Relaxed surfaces of Nb2Te (C2/m)

Miller indices refer to the conventional cell with roughly a = 14.5 Å, b = 3.5 Å, c = 9.7 Å, beta = 92.3°. A slab's termination, or an adsorbate's site, needn't be the most stable one. Unless it was free, the lattice is the bulk crystal's, which may come from another functional.

A (001) slab (16 Nb and 8 Te atoms), relaxed in r2SCAN+rVV10:
24
Lattice="3.5156 0 0 -1.7578 7.3867 0 0 0 31.638" pbc="T T F"
Te 1.758 1.621 7.5
Te 1.758 5.929 7.876
Nb 0 3.731 8.022
Nb 0 0.821 9.72
Nb 1.758 3.337 10.011
Nb 0 5.751 10.153
Nb 1.758 0.895 11.875
Nb 0 3.268 12.23
Nb 1.758 5.789 12.337
Te 0 0.799 14.062
Nb 1.758 2.978 14.453
Te 0 5.146 14.514
Te 1.758 2.024 17.124
Nb 0 4.191 17.185
Te 1.758 6.371 17.576
Nb 0 1.381 19.301
Nb 1.758 3.901 19.408
Nb 0 6.274 19.763
Nb 1.758 1.419 21.485
Nb 0 3.833 21.627
Nb 1.758 6.348 21.918
Nb 1.758 3.438 23.616
Te 0 1.241 23.762
Te 0 5.549 24.138

A (100) slab (16 Nb and 8 Te atoms), relaxed in r2SCAN+rVV10:
24
Lattice="3.5156 0 0 0 9.6355 0 0 0 27.4201" pbc="T T F"
Te 0 6.39 7.338
Nb 1.758 8.56 7.79
Nb 0 1.036 8.083
Te 1.758 3.234 8.235
Nb 1.758 5.715 9.517
Nb 0 8.148 9.908
Nb 1.758 0.855 10.223
Nb 0 3.295 10.479
Te 0 5.784 11.698
Nb 1.758 7.922 12.252
Nb 0 0.465 12.511
Te 1.758 2.687 12.598
Te 1.758 6.616 14.822
Nb 0 8.838 14.909
Nb 1.758 1.38 15.168
Te 0 3.519 15.723
Nb 0 6.008 16.941
Nb 1.758 8.448 17.198
Nb 0 1.154 17.512
Nb 1.758 3.587 17.903
Te 1.758 6.068 19.185
Nb 0 8.266 19.337
Nb 1.758 0.743 19.63
Te 0 2.912 20.082

A (11-1) slab (32 Nb and 16 Te atoms), relaxed in r2SCAN+rVV10 with the first 18 atoms held:
48
Lattice="7.593 0 0 -1.0252 10.2055 0 0 0 27.3895" pbc="T T F"
Te 4.316 4.942 11.406
Te 0.624 7.522 11.487
Nb 2.601 2.48 11.835
Te 4.78 8.563 12.171
Nb -0.34 10.047 12.275
Nb 1.781 5.236 12.579
Nb 5.219 0.996 13.014
Nb -0.068 2.392 13.107
Nb 2.345 8.358 13.543
Nb 4.466 3.546 13.847
Te 6.939 5.031 13.951
Nb 2.551 0.908 14.287
Te 3.502 6.072 14.635
Te -0.19 8.651 14.716
Nb 1.787 3.61 15.063
Te 3.967 9.692 15.399
Nb 7.464 0.971 15.503
Nb 0.967 6.365 15.807
Te 1.37 2.472 7.317
Te 5.914 8.773 7.291
Nb 6.408 1.268 7.887
Te 5.023 3.649 7.946
Te 1.73 6.517 8.006
Nb 3.184 8.961 8.275
Nb 3.503 1.287 8.762
Nb 0.5 9.013 9.123
Nb 2.607 4.074 9.39
Nb 0.817 1.415 9.936
Nb 5.092 9.906 9.856
Nb 3.082 7.255 10.362
Nb 5.361 2.435 10.62
Te 0.153 4.016 10.63
Nb 2.349 10.02 11.147
Nb 6.645 3.54 16.213
Nb 4.387 2.086 16.294
Nb 1.559 9.426 16.649
Nb 3.675 4.612 17.077
Nb 1.726 1.918 17.366
Te 6.264 6.219 17.457
Nb 0.979 4.43 18.203
Nb 1.146 7.366 18.301
Nb 6.408 1.881 18.376
Te -0.631 9.728 18.546
Te 3.988 0.366 18.847
Nb 3.423 3.08 19.248
Nb 6.027 4.169 19.359
Te 3.085 5.85 19.712
Nb 0.714 2.242 19.942

A (311) slab (32 Nb and 16 Te atoms), relaxed in r2SCAN+rVV10 with the first 18 atoms held:
48
Lattice="9.076 0 0 1.8659 10.0857 0 0 0 25.7811" pbc="T T F"
Nb 10.885 10.073 11.006
Nb 2.857 0.491 11.079
Nb 5.779 0.84 11.11
Nb 10.153 7.551 11.938
Nb 4 7.899 11.969
Nb 6.913 8.404 12.042
Te 4.292 2.543 12.788
Te 7.848 1.708 12.925
Nb 1.49 2.39 12.908
Nb 3.324 5.153 12.874
Te 6.042 5.835 12.856
Te 9.598 5 12.993
Nb 8.843 9.225 13.739
Nb 2.68 9.73 13.812
Nb 5.602 10.078 13.843
Nb 8.111 6.703 14.671
Nb 1.957 7.052 14.702
Nb 4.87 7.556 14.775
Te 10.437 9.287 6.947
Nb 7.361 9.11 7.219
Te 4.992 7.13 7.43
Nb 2.102 0.56 8.394
Nb 4.818 1.156 8.523
Nb 7.838 1.295 8.617
Nb 3.046 8.389 9.234
Nb 8.903 9.092 9.385
Te 6.239 3.432 9.482
Nb 5.977 8.771 9.488
Te 8.021 6.584 9.95
Te 0.879 2.553 9.972
Nb 3.574 3.186 10.246
Te 2.523 5.78 10.173
Nb 5.266 6.03 10.183
Nb 1.24 4.357 15.535
Nb 8.624 1.513 15.598
Te 2.291 1.763 15.608
Te 5.868 0.959 15.832
Te 3.935 4.99 15.809
Te 7.651 4.111 16.299
Nb 9.778 8.857 16.293
Nb 6.853 8.537 16.396
Nb 3.634 9.239 16.547
Nb 6.052 6.248 17.164
Nb 9.071 6.387 17.258
Nb 2.712 6.983 17.387
Te 8.898 0.413 18.351
Nb 8.395 8.519 18.562
Te 5.318 8.342 18.834

A (20-1) slab (16 Nb and 8 Te atoms), relaxed in r2SCAN+rVV10:
24
Lattice="3.5156 0 0 1.7578 12.0082 0 0 0 28.4357" pbc="T T F"
Te 1.758 1.511 6.962
Nb 3.516 0.302 8.913
Nb 3.516 2.792 8.893
Te 3.516 10.532 10.343
Nb 1.758 4.352 10.584
Nb 1.758 1.403 10.809
Te 3.516 6.069 11.962
Nb 3.516 3.084 12.245
Nb 1.758 11.697 12.413
Te 1.758 8.909 13.159
Nb 1.758 1.431 13.836
Nb 1.758 4.811 13.857
Nb 3.516 7.197 14.579
Nb 3.516 10.577 14.6
Te 3.516 3.099 15.276
Nb 3.516 0.311 16.022
Nb 1.758 8.924 16.191
Te 1.758 5.939 16.473
Nb 3.516 10.605 17.627
Nb 3.516 7.656 17.851
Te 1.758 1.476 18.093
Nb 1.758 9.217 19.542
Nb 1.758 11.706 19.523
Te 3.516 10.498 21.473

A (20-1) slab (24 Nb and 12 Te atoms), relaxed in r2SCAN+rVV10:
36
Lattice="3.5156 0 0 1.7578 12.0082 0 0 0 34.3613" pbc="T T F"
Te 1.758 1.496 6.99
Nb 3.516 0.295 8.939
Nb 3.516 2.795 8.909
Te 3.516 10.517 10.389
Nb 1.758 4.366 10.605
Nb 1.758 1.405 10.812
Te 3.516 6.117 11.966
Nb 3.516 3.067 12.248
Nb 1.758 11.679 12.423
Te 1.758 9.011 13.322
Nb 1.758 1.368 13.841
Nb 1.758 4.801 13.813
Nb 3.515 7.236 14.589
Nb 3.516 10.617 14.811
Te 3.516 3.073 15.244
Nb 3.516 0.261 16.205
Te 1.758 6.007 16.369
Nb 1.757 8.943 16.391
Te 1.758 1.591 17.992
Nb 3.516 10.663 17.97
Nb 3.515 7.337 18.157
Te 3.515 4.525 19.117
Nb 1.758 8.989 19.551
Nb 3.516 0.362 19.773
Nb 1.757 2.797 20.548
Nb 1.757 6.23 20.52
Te 3.516 10.595 21.04
Nb 3.515 7.927 21.938
Nb 3.515 4.531 22.114
Te 3.515 1.481 22.395
Nb 1.757 6.193 23.55
Nb 1.758 3.232 23.756
Te 1.758 9.089 23.972
Nb 3.515 7.303 25.423
Nb 3.515 4.803 25.452
Te 1.758 6.102 27.371

A (11-1) slab (32 Nb and 16 Te atoms), relaxed in r2SCAN+rVV10:
48
Lattice="7.593 0 0 -1.0252 10.2055 0 0 0 27.6003" pbc="T T F"
Te 0.488 8.772 7.275
Nb 0.927 1.299 7.699
Te 0.473 4.021 7.955
Te 4.304 4.939 8.599
Nb 2.58 7.461 8.59
Nb 5.6 2.27 8.656
Nb 3.266 0.287 8.752
Te 4.726 9.213 9.118
Nb 2.693 2.669 9.476
Nb 0.687 0.054 9.882
Nb 1.879 5.332 10.121
Nb 0.033 2.655 10.531
Nb 5.3 1.188 10.99
Nb 2.462 8.502 10.964
Te 6.952 5.292 11.224
Nb 4.538 3.763 11.326
Nb 2.59 1.012 11.907
Te 3.584 6.237 12.123
Te -0.079 8.656 12.117
Nb 1.821 3.649 12.569
Nb -0.083 0.962 13.112
Te 3.962 9.642 13.07
Nb 1.011 6.338 13.246
Nb 6.676 3.551 13.534
Nb 4.441 2.096 14.066
Nb 1.488 9.514 14.354
Nb 3.606 4.685 14.489
Te 6.129 6.21 14.53
Nb 1.702 1.997 15.031
Te 2.577 7.196 15.483
Te 6.508 9.615 15.477
Nb 0.934 4.634 15.693
Nb 6.579 1.884 16.274
Te 4.165 0.355 16.377
Nb 5.817 4.458 16.61
Nb 0.036 7.35 16.636
Nb 3.491 2.992 17.069
Nb 1.645 0.314 17.479
Nb 2.836 5.593 17.718
Nb 0.831 2.977 18.125
Te 5.365 6.639 18.483
Nb 0.257 5.36 18.848
Nb 5.516 3.377 18.945
Te 6.812 0.707 19.002
Nb -0.082 8.391 19.01
Te 3.051 1.625 19.645
Nb 2.596 4.348 19.901
Te 2.011 7.08 20.326

A (11-1) slab (48 Nb and 24 Te atoms), relaxed in r2SCAN+rVV10:
72
Lattice="7.593 0 0 -1.0252 10.2055 0 0 0 34.0569" pbc="T T F"
Te 0.401 8.792 7.182
Nb 0.983 1.322 7.674
Te 0.492 4.052 8.017
Nb 2.383 7.373 8.581
Nb 3.275 0.189 8.734
Nb 5.698 2.352 8.664
Te 4.264 4.909 8.665
Te 4.671 8.809 9.189
Nb 2.698 2.599 9.473
Nb -0.36 10.196 9.808
Nb 1.865 5.292 10.216
Nb -0.005 2.637 10.542
Nb 5.232 0.952 10.747
Nb 2.43 8.356 10.986
Nb 4.556 3.65 11.343
Te 6.95 5.239 11.341
Nb 2.545 0.973 11.862
Te -0.122 8.645 12.126
Te 3.603 6.142 12.185
Nb 1.809 3.648 12.598
Nb 7.483 1.005 12.994
Te 3.988 9.619 12.998
Nb 1.021 6.363 13.33
Nb 6.722 3.566 13.735
Nb 4.414 2.134 13.773
Nb 1.51 9.45 14.305
Nb 3.69 4.678 14.596
Te 6.171 6.171 14.677
Nb 1.73 2.051 15.012
Te 2.713 7.186 15.42
Te 6.579 9.791 15.425
Nb 0.993 4.742 15.819
Te 4.153 0.626 16.142
Nb 6.638 2.126 16.209
Nb 0.178 7.519 16.542
Nb 3.578 3.247 17.017
Nb 5.91 4.659 17.04
Nb 1.718 0.386 17.515
Nb 2.851 5.779 17.848
Te 5.336 7.279 17.915
Nb 0.903 3.163 18.238
Te 6.776 0.719 18.637
Te 1.884 8.319 18.632
Nb 0.166 5.854 19.045
Te 3.318 1.734 19.38
Nb 5.798 3.228 19.461
Nb -0.639 8.661 19.752
Nb 2.767 4.339 20.321
Nb 5.075 5.772 20.284
Nb 0.875 1.542 20.726
Nb 2.006 6.9 21.062
Te 4.476 8.491 21.059
Nb 0.087 4.257 21.459
Te 5.886 1.763 21.872
Te 0.993 9.466 21.931
Nb -0.649 6.932 22.195
Te 2.539 2.666 22.716
Nb 4.933 4.255 22.714
Nb 6.034 9.754 23.071
Nb 4.257 6.953 23.31
Nb 1.901 5.269 23.515
Nb 0.031 2.614 23.841
Nb 1.231 7.914 24.249
Nb 6.791 5.306 24.583
Te 3.793 9.302 24.868
Nb 6.214 7.716 25.323
Te 5.225 2.996 25.392
Nb 3.791 5.553 25.393
Nb 7.106 0.533 25.476
Te 1.404 3.854 26.04
Nb 0.913 6.583 26.383
Te 0.47 9.319 26.875

A (310) slab (32 Nb and 16 Te atoms), relaxed in r2SCAN+rVV10:
48
Lattice="9.076 0 0 -0.1768 9.6339 0 0 0 25.7242" pbc="T T F"
Te 1.67 0.583 7.018
Nb 8.222 1.681 7.543
Te 5.39 2.051 7.457
Te 0.312 6.153 7.496
Nb 8.227 8.607 8.26
Nb 5.399 8.669 8.261
Nb 2.136 8.012 8.621
Nb 3.849 0.709 9.409
Te 4.501 6.14 9.418
Nb 7.328 6.247 9.482
Nb 6.97 0.979 9.658
Nb 0.92 1.242 9.708
Te 8.346 3.506 9.811
Nb 5.556 3.438 10.335
Te 2.825 3.127 10.59
Nb 0.071 8.554 10.741
Nb 6.027 8.377 10.877
Nb 3.104 8.22 11.05
Nb 4.915 1.181 12.086
Te 8.09 6.416 12.147
Nb 8.046 1.376 12.223
Nb 1.996 0.961 12.283
Nb 5.3 6.092 12.348
Te 2.523 6.06 12.718
Te 6.376 3.574 13.006
Nb 3.599 3.542 13.376
Nb 6.903 8.673 13.441
Nb 0.853 8.258 13.501
Te 0.809 3.218 13.577
Nb 3.984 8.453 13.638
Nb 5.795 1.414 14.674
Nb 2.873 1.257 14.847
Nb 8.828 1.079 14.984
Te 6.074 6.507 15.135
Nb 3.343 6.196 15.389
Te 0.553 6.128 15.913
Nb 7.979 8.392 16.016
Nb 1.929 8.655 16.066
Nb 1.571 3.387 16.242
Te 4.398 3.494 16.307
Nb 5.05 8.925 16.315
Nb 6.763 1.622 17.103
Nb 0.672 1.027 17.465
Nb 3.5 0.965 17.463
Te 8.587 3.481 18.229
Nb 0.677 7.953 18.181
Te 3.509 7.583 18.267
Te 7.229 9.051 18.706

A (310) slab (48 Nb and 24 Te atoms), relaxed in r2SCAN+rVV10:
72
Lattice="9.076 0 0 -0.1768 9.6339 0 0 0 31.4463" pbc="T T F"
Te 1.711 0.504 7.005
Te 5.486 1.934 7.433
Nb 8.303 1.653 7.596
Te 0.386 6.041 7.557
Nb 8.313 8.503 8.305
Nb 5.488 8.581 8.289
Nb 2.224 7.939 8.569
Nb 3.958 0.622 9.394
Te 4.571 6.068 9.419
Nb 7.393 6.169 9.522
Nb 7.058 0.887 9.686
Nb 1.019 1.13 9.722
Te 8.435 3.416 9.875
Nb 5.647 3.377 10.374
Te 2.918 3.006 10.538
Nb 0.138 8.484 10.782
Nb 6.07 8.32 10.933
Nb 3.155 8.171 11.022
Nb 4.99 1.101 12.163
Te 8.088 6.424 12.202
Nb 2.127 0.84 12.296
Nb 8.137 1.264 12.257
Nb 5.311 5.987 12.337
Te 2.514 5.991 12.558
Te 6.455 3.461 13.039
Nb 3.668 3.478 13.24
Te 0.903 2.998 13.518
Nb 6.922 8.735 13.574
Nb 0.959 8.206 13.672
Nb 3.972 8.409 13.689
Nb 5.953 1.309 14.936
Nb 0.017 0.789 15.046
Nb 2.929 1.115 14.981
Te 5.99 6.578 15.064
Nb 3.236 6.029 15.268
Te 0.448 6.064 15.496
Te 4.366 3.494 15.95
Nb 1.577 3.53 16.179
Te 7.9 2.981 16.382
Nb 4.796 8.77 16.4
Nb 7.937 8.25 16.51
Nb 1.885 8.444 16.466
Nb 0.842 1.15 17.757
Nb 3.855 1.353 17.775
Nb 6.967 0.824 17.872
Te 3.911 6.561 17.928
Nb 1.146 6.081 18.206
Te 7.435 6.098 18.407
Te 2.3 3.568 18.888
Nb 8.579 3.572 19.109
Te 5.802 3.135 19.244
Nb 5.753 8.295 19.19
Nb 2.687 8.719 19.151
Nb 8.899 8.458 19.284
Nb 1.659 1.388 20.424
Nb 7.82 1.239 20.513
Nb 4.676 1.075 20.664
Te 1.896 6.553 20.908
Nb 8.243 6.182 21.073
Te 5.454 6.143 21.571
Nb 3.795 8.429 21.725
Nb 6.832 8.672 21.76
Nb 6.496 3.39 21.924
Te 0.243 3.491 22.027
Nb 0.856 8.937 22.052
Nb 2.59 1.62 22.878
Nb 5.577 1.056 23.142
Nb 8.402 0.978 23.158
Te 4.428 3.518 23.89
Nb 5.587 7.906 23.85
Te 8.404 7.625 24.014
Te 3.103 9.055 24.442

A (51-1) slab (64 Nb and 32 Te atoms), relaxed in r2SCAN+rVV10:
96
Lattice="10.2568 0 0 3.169 11.0349 0 0 0 32.1847" pbc="T T F"
Te 6.873 4.085 7.162
Te 9.797 9.869 7.627
Nb 9.536 5.131 7.998
Nb 6.302 1.59 8.155
Nb 1.831 6.113 8.392
Te 4.5 6.95 8.363
Te 3.594 1.551 8.584
Nb 9.079 2.545 8.568
Nb 1.49 3.453 8.896
Nb 4.475 4.179 8.906
Nb 11.953 10.756 9.089
Te 8.007 6.866 9.543
Nb 1.101 0.571 9.692
Nb 10.668 7.851 9.821
Nb 7.342 4.13 10.031
Nb 3.145 8.742 10.254
Nb 10.216 5.023 10.567
Te 5.838 9.478 10.631
Te 7.094 1.356 10.672
Nb 2.785 5.834 10.822
Nb 5.65 6.695 11.03
Nb 9.825 2.178 11.12
Nb 2.329 2.954 11.566
Te 4.969 4.008 11.576
Te 9.32 9.347 11.771
Nb 11.993 10.432 11.975
Nb 8.641 6.705 12.326
Nb 1.283 0.106 12.509
Nb 11.537 7.541 12.611
Te 8.447 3.933 12.743
Te 3.91 0.928 12.862
Nb 4.079 8.314 12.966
Nb 11.195 4.643 13.162
Nb 6.93 9.172 13.262
Nb 3.644 5.439 13.689
Te 6.252 6.519 13.766
Te 7.447 0.787 14.062
Nb 10.08 1.875 14.159
Nb 9.954 9.163 14.5
Nb 2.474 2.608 14.653
Nb 12.836 10.006 14.795
Te 9.843 6.395 14.87
Te 5.132 3.408 15.132
Nb 5.364 10.8 15.198
Nb 2.277 7.163 15.287
Nb 5.008 0.628 15.438
Nb 4.924 7.906 15.85
Te 7.559 8.986 15.963
Te 8.723 3.285 16.221
Nb 11.358 4.364 16.335
Nb 8.104 0.607 16.746
Nb 3.748 5.108 16.897
Nb 0.661 1.47 16.987
Te 11.15 8.862 17.052
Te 6.439 5.875 17.315
Nb 3.446 2.264 17.39
Nb 3.551 9.662 17.532
Nb 6.327 3.108 17.684
Nb 6.202 10.396 18.026
Te 5.666 0.448 18.122
Te 10.03 5.751 18.419
Nb 2.381 6.831 18.496
Nb 9.352 3.098 18.922
Nb 5.087 7.628 19.023
Nb 1.946 3.956 19.219
Te 9.203 0.307 19.323
Te 7.835 8.337 19.441
Nb 4.745 4.73 19.574
Nb 1.573 1.129 19.675
Nb 7.641 5.565 19.859
Nb 4.289 1.838 20.21
Te 6.962 2.924 20.414
Te 11.313 8.262 20.608
Nb 3.696 9.316 20.618
Nb 6.457 10.092 21.064
Nb 10.632 5.575 21.155
Nb 3.24 6.437 21.363
Te 9.188 10.915 21.512
Te 10.444 2.792 21.554
Nb 6.066 7.247 21.618
Nb 2.88 3.529 21.93
Nb 8.94 8.14 22.153
Nb 5.614 4.42 22.364
Nb 1.755 0.664 22.492
Te 8.275 5.404 22.641
Nb 4.329 1.515 23.095
Nb 11.807 8.091 23.278
Nb 4.535 8.817 23.289
Nb 7.203 9.725 23.617
Te 12.687 10.719 23.601
Te 11.781 5.32 23.821
Nb 4.194 6.157 23.793
Nb 9.98 10.68 24.03
Nb 6.746 7.14 24.187
Te 6.485 2.401 24.557
Te 9.409 8.185 25.023

A (31-2) slab (40 Nb and 20 Te atoms), relaxed in r2SCAN+rVV10:
60
Lattice="9.076 0 0 -4.2622 11.1407 0 0 0 27.0506" pbc="T T F"
Te 0.455 7.308 6.864
Nb 1.78 9.727 7.595
Te 1.705 0.844 7.755
Nb -0.869 9.664 7.939
Nb 4.732 0.946 8.018
Nb 2.764 6.456 8.034
Te 4.266 4.054 8.435
Te 4.212 8.693 8.701
Nb 1.774 4.564 9.729
Nb 1.446 8.029 9.657
Te -0.985 4.334 9.775
Nb 2.84 10.985 9.824
Nb 0.094 1.754 10.069
Nb 3.02 2.006 10.092
Nb 6.014 2.309 10.069
Te -1.366 8.002 10.159
Nb -2.908 10.411 10.189
Nb 0.013 10.648 10.205
Te 2.437 6.051 11.863
Nb -0.397 6.107 12.051
Te 2.029 9.568 12.087
Nb 5.092 1.008 12.346
Nb 0.921 3.461 12.272
Nb 3.943 3.602 12.316
Te 5.869 5.825 12.268
Nb 8.2 0.703 12.461
Nb 2.092 0.817 12.477
Nb 7.089 3.329 12.457
Nb -0.841 9.33 12.646
Te 5.433 9.381 12.639
Te 0.286 7.509 14.412
Nb -2.516 7.56 14.405
Nb 2.892 2.421 14.594
Nb -1.187 4.933 14.574
Nb 1.782 5.046 14.589
Nb 6.038 2.148 14.734
Nb 4.889 4.741 14.704
Nb -0.016 2.289 14.778
Te -0.15 11.065 14.782
Te 3.69 7.322 14.964
Nb -2.96 10.783 14.999
Te 3.282 10.839 15.188
Nb 5.706 6.242 16.846
Nb -0.449 6.479 16.862
Te -1.991 8.888 16.892
Nb 3.967 3.44 16.982
Nb 6.961 3.743 16.958
Nb 0.811 3.995 16.981
Nb 2.879 5.905 17.226
Nb 8.207 1.185 17.322
Te 1.89 1.415 17.275
Nb 4.273 8.861 17.394
Te 1.507 8.197 18.35
Te 5.715 1.695 18.616
Nb 5.249 4.804 19.033
Nb 2.955 10.434 19.016
Nb -2.488 7.226 19.112
Te -0.8 4.906 19.296
Nb 3.939 7.163 19.456
Te 5.264 9.582 20.187

A (31-2) slab (64 Nb and 32 Te atoms), relaxed in r2SCAN+rVV10:
96
Lattice="9.076 0 0 -4.2622 11.1407 0 0 0 34.4729" pbc="T T F"
Te 0.58 7.209 6.903
Nb 1.903 9.627 7.623
Te 1.836 0.738 7.763
Nb 4.858 0.845 8.034
Nb -0.743 9.566 7.971
Nb 2.89 6.373 8.091
Te 4.393 3.973 8.467
Te 4.341 8.612 8.732
Nb 1.572 7.952 9.711
Nb 1.903 4.494 9.785
Nb 2.957 10.907 9.846
Te -0.852 4.244 9.853
Nb 0.229 1.649 10.059
Nb 3.126 1.923 10.099
Nb 6.136 2.247 10.079
Te -1.241 7.898 10.193
Nb -2.788 10.319 10.219
Nb 0.136 10.57 10.231
Te 2.58 6.008 11.913
Nb -0.262 6.008 12.107
Te 2.148 9.509 12.121
Nb 5.226 0.997 12.319
Nb 1.056 3.421 12.306
Nb 4.094 3.566 12.378
Te 6.023 5.697 12.44
Nb 8.327 0.636 12.48
Nb 2.223 0.764 12.487
Nb 7.254 3.22 12.505
Nb -0.709 9.226 12.659
Te -3.509 9.276 12.67
Te 0.374 7.4 14.449
Nb 3.039 2.48 14.587
Nb 1.928 5.051 14.62
Nb -2.426 7.496 14.559
Nb -1.094 4.888 14.734
Te -0.043 11.049 14.657
Nb 0.122 2.259 14.806
Nb 6.191 2.092 14.931
Nb 5.104 4.635 14.947
Te 3.889 7.133 15.036
Nb -2.815 10.698 15.011
Te 3.48 10.835 15.128
Te -1.78 8.871 16.895
Te 2.082 1.444 17.007
Nb 0.894 3.996 16.989
Nb 4.516 9.003 17.026
Nb -0.216 6.521 17.093
Nb 5.848 6.33 17.221
Nb 7.081 3.731 17.252
Nb 8.413 1.058 17.447
Nb 4.069 3.54 17.38
Nb 2.959 6.066 17.484
Te 1.771 8.617 17.466
Te 5.633 1.19 17.578
Te -3.889 10.367 19.345
Te -0.036 2.929 19.437
Nb -1.251 5.426 19.526
Nb -2.338 7.969 19.542
Nb 2.405 10.505 19.462
Nb 4.947 5.174 19.739
Nb 3.731 7.802 19.667
Te -0.367 10.153 19.815
Nb 6.279 2.565 19.914
Nb 1.925 5.01 19.853
Nb 0.814 7.581 19.886
Te 3.479 2.661 20.023
Nb 4.563 0.836 21.814
Te 7.362 0.785 21.803
Te 6.906 4.365 22.033
Nb 5.675 6.842 21.968
Nb 1.63 9.297 21.986
Nb 4.602 9.426 21.993
Nb -0.241 6.495 22.095
Nb 2.797 6.641 22.167
Nb -1.373 9.064 22.154
Te 1.705 0.552 22.352
Nb 4.115 4.053 22.366
Te 1.273 4.054 22.559
Nb -0.545 10.632 24.242
Te 5.094 2.164 24.28
Nb 2.379 10.883 24.254
Nb -2.283 7.815 24.393
Nb 0.727 8.139 24.374
Nb 3.624 8.412 24.414
Te 4.705 5.817 24.62
Nb -3.366 10.295 24.627
Nb 1.95 5.568 24.687
Nb 2.281 2.11 24.762
Te -0.488 1.45 25.741
Te -0.54 6.088 26.006
Nb 0.963 3.688 26.382
Nb -1.005 9.216 26.439
Nb 4.596 0.495 26.502
Te 2.017 9.323 26.71
Nb 1.95 0.435 26.85
Te 3.273 2.853 27.57

A (310) slab (32 Nb and 16 Te atoms), relaxed in r2SCAN+rVV10:
48
Lattice="9.076 0 0 -0.1768 9.6339 0 0 0 25.1148" pbc="T T F"
Te 3.024 8.032 7.193
Nb 6.404 0.679 7.832
Te 6.875 6.355 7.785
Nb 9 1.125 7.876
Nb 2.979 1.159 7.969
Te 1.362 3.708 7.954
Nb 0.542 6.566 8.084
Te 5.062 3.022 8.62
Nb 7.742 3.678 8.75
Nb 5.168 8.329 9.235
Nb 8.093 8.573 9.315
Nb 1.826 9.006 9.548
Nb 0.804 1.74 10.227
Nb 4.109 0.948 10.421
Nb 6.99 1.266 10.375
Nb 7.385 6.181 10.641
Te 1.082 6.632 10.684
Te 4.618 6.077 10.788
Te 8.413 3.745 11.379
Nb 5.646 3.588 11.519
Te 2.914 3.087 11.681
Nb 6.019 8.509 11.958
Nb 3.145 8.116 12.078
Nb 8.894 8.918 12.098
Nb 2.048 0.753 13.017
Nb 7.797 1.556 13.037
Nb 4.923 1.162 13.157
Te 8.028 6.585 13.434
Nb 5.295 6.084 13.596
Te 2.529 5.926 13.736
Te 6.323 3.594 14.327
Te 0.784 3.039 14.431
Nb 3.557 3.49 14.474
Nb 3.952 8.406 14.739
Nb 6.833 8.724 14.694
Nb 1.062 7.932 14.888
Nb 0.04 0.665 15.566
Nb 2.849 1.099 15.8
Nb 5.774 1.342 15.88
Nb 3.2 5.993 16.365
Te 5.88 6.649 16.495
Nb 1.324 3.106 17.031
Nb 7.963 8.512 17.146
Te 0.504 5.963 17.161
Nb 1.942 8.546 17.238
Te 4.067 3.317 17.33
Nb 4.538 8.992 17.283
Te 7.918 1.64 17.921

A (310) slab (48 Nb and 24 Te atoms), relaxed in r2SCAN+rVV10:
72
Lattice="9.076 0 0 -0.1768 9.6339 0 0 0 30.8369" pbc="T T F"
Te 3.061 8.041 7.175
Nb 6.419 0.691 7.828
Te 6.9 6.364 7.786
Nb 9.013 1.156 7.885
Nb 3.015 1.168 7.959
Te 1.392 3.717 7.971
Nb 0.568 6.558 8.078
Te 5.088 3.036 8.621
Nb 7.778 3.705 8.789
Nb 5.191 8.355 9.233
Nb 8.109 8.597 9.302
Nb 1.846 9.013 9.515
Nb 0.812 1.735 10.244
Nb 4.113 0.959 10.42
Nb 6.999 1.298 10.388
Nb 7.407 6.2 10.632
Te 1.119 6.623 10.671
Te 4.625 6.107 10.77
Te 8.426 3.747 11.444
Nb 5.633 3.615 11.504
Te 2.9 3.084 11.688
Nb 6.04 8.555 11.972
Nb -0.129 8.982 11.985
Nb 3.179 8.172 12.068
Nb 2.052 0.724 13.122
Nb 7.847 1.525 13.113
Nb 4.91 1.199 13.191
Te 8.054 6.763 13.391
Nb 5.338 6.137 13.553
Te 2.562 6.038 13.77
Te 6.336 3.623 14.225
Nb 3.551 3.528 14.378
Te 0.862 2.829 14.608
Nb 6.9 8.963 14.738
Nb 3.988 8.49 14.801
Nb 1.081 8.146 14.881
Nb 2.869 1.106 16.036
Nb 5.776 1.45 15.956
Nb 9.032 0.633 16.099
Te 5.994 6.768 16.229
Nb 3.305 6.068 16.459
Te 0.52 5.973 16.612
Te 4.294 3.558 17.067
Nb 1.519 3.46 17.284
Te 7.879 2.833 17.446
Nb 1.946 8.398 17.646
Nb 8.085 8.072 17.724
Nb 4.804 8.872 17.715
Nb 3.677 1.424 18.769
Nb 6.986 0.614 18.852
Nb 0.816 1.041 18.865
Te 3.956 6.512 19.149
Nb 1.223 5.981 19.333
Te 7.506 5.85 19.393
Te 2.231 3.489 20.067
Te 5.737 2.974 20.166
Nb 8.525 3.397 20.205
Nb -0.142 8.298 20.449
Nb 2.743 8.638 20.417
Nb 6.044 7.862 20.593
Nb 5.01 0.584 21.322
Nb 7.824 1 21.535
Nb 1.666 1.242 21.604
Nb 8.155 5.891 22.048
Te 1.768 6.56 22.216
Nb 6.289 3.038 22.759
Te 5.464 5.88 22.866
Nb 3.842 8.428 22.878
Nb 6.919 8.44 22.952
Nb 0.438 8.906 23.008
Te -0.043 3.232 23.051
Te 3.796 1.555 23.661
